Relaxed surfaces of SrWO4 (I41/amd)

Miller indices refer to the conventional cell with roughly a = 7.7 Å, c = 6.7 Å. A slab's termination, or an adsorbate's site, needn't be the most stable one. Unless it was free, the lattice is the bulk crystal's, which may come from another functional.

A (100) slab (24 O, 6 Sr and 6 W atoms), relaxed in r2SCAN+rVV10:
36
Lattice="6.838 0 0 0 7.6451 0 0 0 25.8455" pbc="T T F"
O 3.135 1.911 7.767
O 3.703 5.734 7.767
O 5.423 0.516 9.003
O 5.423 3.306 9.003
O 1.415 4.339 9.003
O 1.415 7.129 9.003
Sr 0.916 1.911 9.14
W 4.301 1.911 9.072
W 2.537 5.734 9.072
Sr 5.922 5.734 9.14
O 3.255 1.911 10.523
O 3.583 5.734 10.523
O 0.266 1.911 11.521
O 6.572 5.734 11.521
O 4.919 0.508 12.923
Sr 2.597 1.911 12.923
W 6.008 1.911 12.923
O 4.919 3.315 12.923
O 1.919 4.33 12.923
W 0.83 5.734 12.923
Sr 4.241 5.734 12.923
O 1.919 7.137 12.923
O 0.266 1.911 14.325
O 6.572 5.734 14.325
O 3.255 1.911 15.323
O 3.583 5.734 15.323
Sr 0.916 1.911 16.706
Sr 5.922 5.734 16.706
O 5.423 0.516 16.842
W 4.301 1.911 16.774
O 5.423 3.306 16.842
O 1.415 4.339 16.842
W 2.537 5.734 16.774
O 1.415 7.129 16.842
O 3.135 1.911 18.078
O 3.703 5.734 18.078

A (310) slab (40 O, 10 Sr and 10 W atoms), relaxed in r2SCAN+rVV10:
60
Lattice="6.838 0 0 -3.419 12.0879 0 0 0 28.9358" pbc="T T F"
O -0.408 8.79 7.755
O 2.041 10.266 8.507
O 0.222 4.999 8.988
W 0.825 9.079 8.988
Sr 4.242 9.04 9.083
O 1.866 7.661 9.368
O 4.781 6.742 9.716
O -0.292 1.35 10.177
W -0.93 5.437 10.226
Sr 2.45 5.451 10.291
O -0.195 9.601 10.373
O 4.793 4.091 10.608
O 1.996 3.083 10.876
O 3.658 9.803 11.329
W 0.875 1.791 11.406
Sr 4.326 1.811 11.462
O 0.125 5.882 11.6
O 1.995 0.449 11.796
O 1.48 11.604 12.244
O 3.132 6.211 12.545
Sr -0.85 10.272 12.658
W 2.565 10.261 12.66
O -0.165 2.277 12.776
O 1.466 8.942 13.122
O -1.514 7.973 13.434
O 3.693 2.579 13.723
Sr 0.806 6.649 13.878
W 4.233 6.645 13.877
O 3.668 10.704 13.978
O 5.322 5.312 14.317
O 1.516 4.358 14.619
O -0.249 11.054 14.957
Sr -0.806 3.022 15.058
W 2.605 3.026 15.059
O 3.145 7.091 15.213
O 1.514 1.698 15.502
O 5.372 0.728 15.813
O 0.165 7.393 16.16
Sr -2.569 11.486 16.278
W 0.854 11.498 16.276
O 3.706 3.459 16.391
O 1.939 10.155 16.692
O -1.995 9.222 17.14
O -0.125 3.788 17.336
W -0.875 7.879 17.529
Sr 2.512 7.859 17.473
O -0.239 11.955 17.607
O 4.842 6.587 18.059
O 2.045 5.579 18.327
O 0.195 0.069 18.563
Sr 4.388 4.22 18.645
W 0.93 4.233 18.71
O 0.292 8.32 18.759
O 2.057 2.928 19.219
O 4.972 2.009 19.568
Sr 2.596 0.631 19.853
W 6.013 0.592 19.948
O -0.222 4.671 19.948
O 1.378 11.492 20.429
O 0.408 0.88 21.181

A (110) slab (16 O, 4 Sr and 4 W atoms), relaxed in r2SCAN+rVV10:
24
Lattice="6.3963 0 0 -2.7412 5.7792 0 0 0 25.489" pbc="T T F"
O 4.356 0.85 7.679
O 0.67 2.039 7.679
W -0.685 1.445 8.645
Sr 1.142 4.334 8.742
O -1.071 2.899 9.63
O 3.356 5.77 9.63
O 2.224 2.91 10.418
O 0.06 5.759 10.418
W 2.513 1.445 11.39
Sr -2.056 4.334 11.391
O 1.109 1.029 12.392
O 3.916 1.861 12.392
O -0.261 3.918 13.097
O 2.546 4.75 13.097
Sr -0.685 1.445 14.098
W 1.142 4.334 14.099
O 3.595 0.021 15.071
O 1.431 2.869 15.071
O 0.299 0.01 15.859
O 4.727 2.88 15.859
Sr 2.513 1.445 16.747
W -2.056 4.334 16.844
O 2.985 3.74 17.81
O -0.701 4.929 17.81

A (101) slab (16 O, 4 Sr and 4 W atoms), relaxed in r2SCAN+rVV10:
24
Lattice="6.3963 0 0 -1.8275 6.1297 0 0 0 24.3193" pbc="T T F"
Sr 1.624 1.173 7.999
O 3.401 2.808 8.06
O -1.262 5.133 8.06
O 1.793 5.815 8.574
O -0.189 2.525 8.777
W 4.775 3.592 8.856
W 1.607 5.953 10.317
O 1.999 0.893 10.461
O 4.521 3.781 10.613
O 4.888 0.5 11.088
O 1.374 4.367 11.088
Sr 0.172 2.256 11.554
Sr 3.483 4.555 12.765
O 0.594 0.181 13.231
O 2.281 2.444 13.231
O -0.866 3.029 13.706
O 1.656 5.917 13.858
W 2.048 0.857 14.002
W 5.276 3.219 15.463
O 3.844 4.286 15.542
O 1.862 0.996 15.745
O 4.917 1.678 16.259
O 0.254 4.003 16.259
Sr 2.031 5.638 16.32
